Relaxed structures from a DFT study of gaseous Rh(MeCp)2; name: bis(methylcyclopentadienyl)rhodium

They can include metastable forms and fragments. An ion may have rearranged or come apart. Learned potentials proposed many of the starting structures.

The neutral form of Rh(MeCp)2 (12 C, 14 H and 1 Rh atoms, doublet), relaxed in ωB97X-D3(BJ):
27
pbc="F F F"
Rh 0.324 0.668 0.044
C -0.679 0.479 2.083
C -1.593 0.161 1.016
C -2.321 -1.142 0.846
C -1.841 1.365 0.273
C -0.96 2.358 0.762
C -0.245 1.809 1.892
H -0.332 -0.215 2.848
H -2.616 -1.294 -0.203
H -1.689 -1.99 1.15
H -3.235 -1.162 1.462
H -2.523 1.461 -0.572
H -0.868 3.378 0.391
H 0.479 2.346 2.504
C 2.228 -0.575 -0.222
C 1.171 -1.04 -1.073
C 0.592 -2.425 -1.081
C 0.903 -0.012 -2.049
C 1.67 1.121 -1.703
C 2.475 0.78 -0.553
H 2.683 -1.138 0.593
H 1.168 -3.086 -1.75
H -0.451 -2.416 -1.432
H 0.609 -2.865 -0.073
H 0.184 -0.087 -2.865
H 1.673 2.081 -2.218
H 3.196 1.439 -0.07

The cation of Rh(MeCp)2 (12 C, 14 H and 1 Rh atoms, charge +1, singlet), relaxed in ωB97X-D3(BJ):
27
pbc="F F F"
Rh 0.322 0.659 0.045
C -0.582 0.45 1.997
C -1.561 0.128 0.998
C -2.3 -1.167 0.86
C -1.736 1.301 0.19
C -0.886 2.336 0.694
C -0.169 1.808 1.813
H -0.215 -0.23 2.765
H -2.605 -1.342 -0.181
H -1.688 -2.014 1.201
H -3.211 -1.139 1.478
H -2.407 1.386 -0.665
H -0.794 3.344 0.291
H 0.566 2.342 2.414
C 2.105 -0.548 -0.139
C 1.12 -1.036 -1.063
C 0.547 -2.419 -1.106
C 0.823 0.04 -1.964
C 1.624 1.171 -1.607
C 2.419 0.806 -0.477
H 2.539 -1.12 0.681
H 1.163 -3.051 -1.765
H -0.477 -2.415 -1.504
H 0.541 -2.879 -0.108
H 0.105 -0.001 -2.784
H 1.624 2.141 -2.105
H 3.131 1.448 0.041

The anion of Rh(MeCp)2 (12 C, 14 H and 1 Rh atoms, charge -1, triplet), relaxed in ωB97X-D3(BJ):
27
pbc="F F F"
Rh -0.097 -0.217 -0.001
C -2.319 -0.287 0.764
C -1.975 1.046 0.371
C -2.584 1.826 -0.763
C -1.061 1.55 1.349
C -0.853 0.543 2.336
C -1.629 -0.59 1.977
H -3.033 -0.934 0.25
H -1.871 2.568 -1.157
H -2.857 1.157 -1.596
H -3.498 2.368 -0.452
H -0.612 2.546 1.34
H -0.173 0.612 3.188
H -1.66 -1.543 2.509
C 1.861 0.258 -1.335
C 2.095 -0.77 -0.367
C 3.075 -0.713 0.774
C 1.343 -1.916 -0.782
C 0.665 -1.594 -1.996
C 0.985 -0.253 -2.336
H 2.301 1.258 -1.312
H 4.092 -1.023 0.465
H 2.756 -1.373 1.597
H 3.143 0.309 1.181
H 1.337 -2.885 -0.278
H -0.016 -2.25 -2.542
H 0.586 0.308 -3.184
